Relaxed structures from a DFT study of a Si dangling bond (backed by three O) near the interface of SiO2 on Si(001)

They can include metastable forms and reference structures, such as a clean host or a free molecule. Learned potentials proposed many of the starting structures, and made any amorphous part.

A periodic cell (H11O172Si332, charge -1), relaxed in HSE06:
515
Lattice="12.1738 12.1738 0 -12.1738 12.1738 0 -0.3008 0.1299 29.8115" pbc="T T T"
O 0.97 8.333 0.037
O 0.97 20.497 0.037
O 5.979 6.08 0.136
Si -2.801 11.262 0.129
Si 9.376 11.26 0.132
O 5.982 18.253 0.13
O 3.831 13.549 0.253
O -8.351 13.551 0.252
Si 2.464 8.962 0.422
Si 2.465 21.125 0.412
O -1.737 10.117 0.516
O -1.736 22.284 0.512
Si 4.487 5.558 0.648
Si -9.902 13.094 0.57
Si 2.278 13.093 0.558
Si 4.491 17.729 0.642
Si -4.704 6.621 0.691
Si -0.445 7.688 0.656
Si -5.042 10.57 0.653
Si 7.134 10.57 0.652
Si -6.871 14.092 0.717
Si 5.309 14.091 0.718
Si -4.708 18.799 0.697
Si -0.443 19.853 0.663
Si -0.262 3.912 0.769
Si -0.26 16.087 0.765
Si -2.607 3.292 0.929
Si -2.607 15.47 0.931
O -2.307 12.504 1.021
O 9.875 12.494 1.032
Si -9.842 10.978 1.703
Si 2.33 10.985 1.709
Si 3.522 7.346 1.835
Si 3.525 19.515 1.831
Si -1.257 9.441 1.949
Si -6.05 12.253 1.946
Si 6.125 12.251 1.948
Si -1.258 21.611 1.948
Si 1.123 2.435 1.974
Si -0.069 5.878 2.007
Si -4.961 8.592 1.952
Si 7.21 8.595 1.956
Si 1.125 14.606 1.964
Si -0.065 18.046 2.013
Si -3.755 4.975 2.061
Si -7.347 15.914 2.079
Si 4.829 15.913 2.077
Si -3.755 17.152 2.064
Si -2.508 13.574 2.242
Si 9.665 13.573 2.244
Si 0.525 10.42 3.189
Si -7.992 11.56 3.163
Si 4.183 11.562 3.165
Si 0.526 22.59 3.185
Si 2.927 3.145 3.329
Si 1.772 6.647 3.274
Si -6.844 8.011 3.251
Si 5.328 8.013 3.254
Si 2.927 15.317 3.325
Si 1.776 18.818 3.275
Si -1.921 5.562 3.407
Si -3.128 9.096 3.35
Si 9.046 9.096 3.351
Si -5.529 16.462 3.425
Si 6.645 16.462 3.424
Si -1.92 17.734 3.41
Si -0.585 1.782 3.467
Si -4.364 12.864 3.455
Si 7.81 12.863 3.457
Si -0.582 13.954 3.462
Si 1.132 8.551 4.56
Si -7.418 9.804 4.641
Si 4.756 9.806 4.644
Si -8.624 13.397 4.572
Si 3.551 13.398 4.572
Si 1.133 20.723 4.559
Si -1.294 3.681 4.704
Si 2.369 4.921 4.734
Si -6.179 6.182 4.652
Si 5.994 6.183 4.653
Si -3.729 10.963 4.686
Si 8.445 10.962 4.688
Si -0.045 12.112 4.741
Si -1.292 15.852 4.703
Si 2.371 17.092 4.733
Si -0.045 24.283 4.739
Si -2.518 7.349 4.778
Si -4.967 14.66 4.801
Si 7.206 14.66 4.802
Si -2.517 19.522 4.779
Si 4.204 5.534 6.049
Si -0.647 7.976 6.032
Si 2.934 9.16 5.987
Si -5.578 10.37 6.023
Si 6.596 10.37 6.025
Si -10.39 12.787 6.026
Si 1.785 12.788 6.028
Si -6.842 14.012 6.029
Si 5.333 14.012 6.031
Si 4.205 17.706 6.049
Si -0.646 20.149 6.032
Si 2.935 21.333 5.985
Si -3.107 3.077 6.087
Si 0.524 4.309 6.054
Si -4.373 6.739 6.068
Si -1.911 11.56 6.059
Si 10.264 11.558 6.06
Si -3.106 15.25 6.086
Si 0.525 16.483 6.053
Si -4.373 18.914 6.069
Si 1.143 2.458 7.372
Si -3.745 4.906 7.418
Si -0.072 6.138 7.396
Si 3.569 7.357 7.387
Si -4.97 8.562 7.416
Si 7.205 8.562 7.419
Si -1.294 9.76 7.426
Si -9.816 10.969 7.387
Si 2.36 10.971 7.389
Si -6.19 12.199 7.384
Si 5.985 12.199 7.386
Si -2.506 13.407 7.404
Si 9.669 13.406 7.404
Si 1.144 14.633 7.373
Si -7.398 15.854 7.386
Si 4.777 15.854 7.388
Si -3.744 17.08 7.418
Si -0.072 18.311 7.397
Si 3.568 19.529 7.386
Si -1.294 21.932 7.428
Si -0.681 1.861 8.745
Si 2.955 3.082 8.742
Si -1.904 5.525 8.75
Si -4.355 12.818 8.735
Si 7.822 12.816 8.737
Si -0.681 14.037 8.744
Si 2.956 15.257 8.744
Si 1.752 6.729 8.751
Si -6.786 7.941 8.773
Si 5.388 7.943 8.775
Si -3.133 9.147 8.774
Si 0.53 10.4 8.761
Si -8.004 11.578 8.751
Si 4.172 11.578 8.754
Si 6.6 16.448 8.761
Si -5.575 16.45 8.759
Si -1.904 17.7 8.751
Si 1.753 18.902 8.751
Si -3.132 21.321 8.778
Si 0.53 22.572 8.763
Si -1.28 3.695 10.104
Si 2.369 4.901 10.111
Si -2.541 7.306 10.133
Si 1.121 8.553 10.09
Si -7.393 9.77 10.115
Si 4.784 9.771 10.12
Si -3.744 11.002 10.096
Si 8.433 11.001 10.102
Si -12.253 12.231 10.117
Si -0.078 12.235 10.115
Si -8.616 13.424 10.092
Si 3.56 13.425 10.094
Si -4.946 14.638 10.113
Si 7.23 14.635 10.114
Si -1.28 15.871 10.105
Si 2.369 17.076 10.114
Si -6.19 18.269 10.133
Si 5.984 18.268 10.132
Si -2.541 19.48 10.136
Si 1.119 20.724 10.092
Si -0.7 7.931 11.449
Si 2.944 9.141 11.439
Si -1.922 11.635 11.447
Si -6.788 14.027 11.444
Si 5.39 14.024 11.447
Si 2.944 21.313 11.439
Si -3.114 3.106 11.462
Si 0.563 4.277 11.467
Si 4.166 5.498 11.518
Si -4.362 6.678 11.504
Si -5.569 10.402 11.455
Si 6.609 10.404 11.464
Si 10.255 11.633 11.456
Si -10.433 12.839 11.479
Si 1.741 12.842 11.479
Si -3.118 15.284 11.461
Si 0.562 16.454 11.471
Si 4.167 17.669 11.519
Si -4.364 18.855 11.508
Si -0.7 20.103 11.455
Si -0.039 6.105 12.796
Si 3.527 7.35 12.848
Si -4.993 8.552 12.773
Si 7.182 8.553 12.783
Si -1.348 9.774 12.751
Si -9.849 10.963 12.76
Si 2.328 10.966 12.757
Si -6.183 12.23 12.82
Si 5.995 12.231 12.829
Si -2.504 13.478 12.812
Si 9.674 13.477 12.82
Si -7.374 15.817 12.849
Si -0.043 18.279 12.806
Si 3.526 19.522 12.848
Si -1.348 21.943 12.761
Si 1.18 2.486 12.887
Si -3.735 4.863 12.913
Si 1.181 14.663 12.888
Si 4.802 15.815 12.851
Si -3.735 17.041 12.915
Si -3.193 9.21 14.096
Si 8.983 9.207 14.112
Si 0.492 10.329 14.07
Si -8.039 11.556 14.116
Si 4.134 11.56 14.119
Si 0.494 22.496 14.08
Si -0.683 1.909 14.207
Si -1.824 5.514 14.17
Si 1.728 6.695 14.235
Si -6.803 7.979 14.152
Si 5.365 7.988 14.158
Si -4.355 12.934 14.154
Si 7.825 12.937 14.165
Si -0.689 14.083 14.197
Si -1.829 17.693 14.183
Si 1.731 18.868 14.242
Si -9.134 15.192 14.283
Si 3.046 15.184 14.285
Si -5.603 16.406 14.278
Si 6.577 16.394 14.281
Si -2.464 7.412 15.401
Si -3.81 11.075 15.418
Si 8.359 11.073 15.427
Si -0.103 12.161 15.394
Si -2.466 19.586 15.431
Si -0.109 24.324 15.404
Si -6.2 6.165 15.48
Si 1.048 8.549 15.531
Si -7.404 9.786 15.527
Si 4.763 9.795 15.535
Si -6.207 18.346 15.481
Si 1.047 20.716 15.549
Si -1.252 3.725 15.629
Si 2.495 4.898 15.598
Si -8.59 13.274 15.612
Si 3.594 13.274 15.619
Si -1.261 15.89 15.625
Si 2.495 17.066 15.596
Si -5.035 14.573 15.747
Si 7.134 14.567 15.765
Si -4.232 6.609 16.634
Si -1.893 11.443 16.695
Si 10.274 11.432 16.71
Si -4.246 18.784 16.651
Si -0.929 8.463 16.847
Si -9.34 9.346 16.803
Si 2.819 9.357 16.803
Si -5.741 10.933 16.753
Si 6.424 10.946 16.761
Si -10.403 12.266 16.786
Si 1.768 12.285 16.789
Si -3.285 3.574 16.882
Si 0.679 4.329 16.935
Si -3.294 15.745 16.884
Si 0.67 16.494 16.92
Si -0.925 20.631 16.882
Si 4.297 5.582 17.003
Si -6.65 13.216 16.989
Si 5.515 13.224 17.024
Si 4.305 17.742 17.002
O -3.863 5.092 17.116
O -3.887 17.255 17.109
O -1.444 9.959 17.206
O -1.433 22.129 17.238
O -9.848 10.814 17.298
O 2.291 10.821 17.273
O 0.411 5.771 17.63
O 0.374 17.953 17.577
H -7.388 16.514 17.674
H 4.793 16.515 17.694
O -4.325 7.651 17.884
H -2.14 12.319 17.87
H 10.038 12.317 17.879
O -4.343 19.813 17.909
O 3.046 8.398 18.112
O -5.304 10.168 18.149
O 6.883 10.166 18.137
O 3.083 20.586 18.138
O 1.038 3.326 18.172
O -10.919 12.923 18.18
O 1.234 12.961 18.162
O 1.021 15.529 18.18
O -0.855 7.844 18.348
O -2.922 3.142 18.416
O -2.961 15.303 18.424
O -0.823 20.016 18.39
Si 4.122 7.303 18.648
Si 4.156 19.466 18.642
Si -5.146 8.691 18.797
Si 7 8.697 18.805
Si -0.464 18.515 18.837
Si -0.44 6.382 18.86
O -6.629 8.072 18.943
O 5.513 8.091 18.917
Si 1.57 2.072 19.033
Si 1.573 14.268 19.034
O -1.805 17.649 19.002
O -1.76 5.486 19.057
Si 4.533 13.444 19.244
Si -7.584 13.496 19.203
O -8.993 14.338 19.228
O 3.176 14.388 19.204
Si -2.49 4.161 19.609
Si -2.524 16.337 19.605
O -7.869 12.006 19.816
O 4.191 11.972 19.753
O 3.731 6.662 20.089
O 3.735 18.879 20.119
O 0.473 6.478 20.162
O -4.347 8.844 20.187
O 7.788 8.853 20.197
O -6.561 14.281 20.18
O 5.591 14.255 20.179
O 0.439 18.483 20.154
O 0.764 1.942 20.429
O -3.765 4.64 20.444
O 0.752 14.165 20.423
O -3.79 16.837 20.442
O -1.418 3.385 20.494
O -1.45 15.585 20.506
H -10.059 11 20.619
O 6.089 17.912 20.794
O -6.097 17.965 20.829
Si 3.239 11.211 21.038
Si -8.726 11.388 21.074
O -1.607 13.047 21.135
O 10.564 13.021 21.142
O -4.192 13.646 21.094
O 7.986 13.654 21.088
H 2.452 20.096 21.065
Si -0.653 2.161 21.176
O -3.479 11.155 21.154
O 8.642 11.157 21.177
Si -0.656 14.367 21.174
Si 4.677 6.406 21.388
H 1.854 8.995 21.443
Si 4.712 18.514 21.386
Si -4.913 4.901 21.523
Si -4.069 9.701 21.531
Si -5.642 14.21 21.507
Si 6.51 14.171 21.5
Si -4.925 17.123 21.532
Si 8.147 9.664 21.552
Si 0.591 7.078 21.657
O -7.981 10.102 21.71
Si -3.078 12.624 21.666
Si 9.076 12.619 21.67
Si 0.607 19.056 21.65
O 1.76 20.179 21.725
O 4.494 10.316 21.77
O 1.784 8.119 21.87
O -0.857 7.708 22.011
O 3.286 12.54 22.126
O -5.481 15.706 22.089
O 6.688 15.675 22.081
O -0.768 19.72 22.12
O -7.137 7.691 22.2
O 4.989 7.743 22.209
O -8.834 12.532 22.217
O 4.016 5.248 22.305
O -5.471 9.803 22.311
O 4.026 17.391 22.311
O -2.803 21.202 22.364
O -3.006 9.024 22.515
O 6.875 9.605 22.513
O 0.844 5.792 22.609
Si -6.954 9.244 22.598
Si 5.289 9.282 22.645
O 5.845 13.228 22.632
O -6.329 13.27 22.643
O 0.898 17.78 22.598
O -0.393 2.623 22.704
O -0.416 14.815 22.708
O -4.414 5.789 22.785
O -4.399 17.983 22.797
Si 4.285 13.249 23.132
O -2.214 4.535 23.179
Si -1.791 8.236 23.198
Si -7.852 13.327 23.215
O 3.909 14.832 23.166
O -8.295 14.87 23.174
O -2.175 16.772 23.232
Si -1.73 20.386 23.207
O -3.148 12.73 23.281
O 9.034 12.743 23.286
Si 3.879 4.252 23.562
Si 3.915 16.368 23.567
Si -1.153 3.507 23.826
Si -3.21 5.62 23.848
Si -1.155 15.686 23.849
Si -3.213 17.832 23.877
Si 1.098 5.36 24.131
O -2.424 7.01 24.053
O -2.469 19.244 24.093
O -0.916 9.136 24.227
O -7.191 9.401 24.2
Si 1.136 17.449 24.152
O -0.871 21.309 24.229
O 2.462 4.536 24.265
O 5.004 9.408 24.254
O 2.519 16.668 24.316
O -0.89 12.411 24.49
O 11.294 12.394 24.491
O 4.213 12.594 24.636
Si -2.328 13.124 24.605
Si 9.86 13.123 24.607
O -0.073 4.366 24.659
O -7.942 12.642 24.689
O -0.039 16.477 24.709
O -7.132 16.685 24.666
O 5.088 16.677 24.653
O -2.02 2.527 24.771
O -2.061 14.708 24.759
O 1.157 6.685 25.033
O -10.482 11.993 24.976
O 1.675 11.961 24.978
O 1.159 18.826 24.986
O 4.805 7.037 25.195
O 4.804 19.208 25.163
O -3.731 5.101 25.28
O -3.757 17.296 25.294
Si -6.745 8.49 25.466
Si 5.441 8.491 25.501
O -5.122 8.496 25.629
Si -11.955 12.137 25.629
Si 0.212 12.138 25.624
O 7.065 8.466 25.679
Si 3.085 12.252 25.73
Si -1.004 9.356 25.836
Si -9.092 12.275 25.767
Si 4.974 17.758 25.847
Si -0.981 21.523 25.835
Si 4.946 5.588 25.87
O -3.123 12.644 25.907
O 9.073 12.648 25.915
O -2.593 9.393 26.116
O -2.568 21.569 26.116
O -0.269 10.732 26.307
O -0.232 22.894 26.309
Si 1.142 19.521 26.441
Si 1.126 7.37 26.485
O 2.26 8.516 26.544
O 2.269 20.68 26.491
O 0.316 1.284 26.603
O -0.307 8.12 26.636
Si -4.105 9.26 26.638
Si 8.092 9.257 26.649
O 0.318 13.462 26.595
O -0.287 20.273 26.619
Si -4.391 5.064 26.744
O -5.86 5.723 26.727
O -8.868 10.996 26.724
O 3.317 10.994 26.719
O 2.914 13.54 26.715
O 3.684 5.186 26.777
O -4.702 10.754 26.832
O 7.493 10.752 26.83
O -9.267 13.554 26.754
Si -4.411 17.238 26.759
O 3.732 17.354 26.778
O -5.895 17.862 26.763
O -7.364 8.972 26.887
O 4.817 8.959 26.93
Si -3.885 12.099 27.198
Si 8.299 12.102 27.198
O -4.675 15.712 27.207
O 7.49 15.723 27.207
Si -8.86 9.472 27.251
Si 3.325 9.483 27.273
Si -10.617 14.083 27.482
Si 1.578 14.073 27.458
O 1.426 18.347 27.54
O 1.744 3.529 27.648
O 1.394 6.187 27.582
O 1.775 15.694 27.631
Si 2.48 4.986 27.817
O -3.433 5.879 27.772
O -4.889 13.205 27.794
O 7.291 13.209 27.785
Si 2.51 17.148 27.799
O -3.454 18.056 27.784
O -4.015 8.469 28.043
O -3.975 20.664 28.067
O -2.841 11.727 28.375
O 9.339 11.737 28.382
Si -4.875 14.688 28.429
Si 7.302 14.69 28.424
Si -3.434 7.152 28.803
O -9.177 9.383 28.84
Si -3.431 19.328 28.816
O 3.009 9.414 28.865
O -10.892 13.375 28.915
O 1.303 13.37 28.897
H -0.169 4.276 29.17
H -6.134 10.485 29.226
H 6.044 10.485 29.225
H -0.165 16.455 29.167
O 3.163 5.164 29.281
O -6.272 14.775 29.261
O 5.908 14.774 29.263
O 3.17 17.339 29.272
O -1.913 7.431 29.351
O -3.616 14.985 29.389
O 8.564 14.985 29.382
O -1.905 19.582 29.361
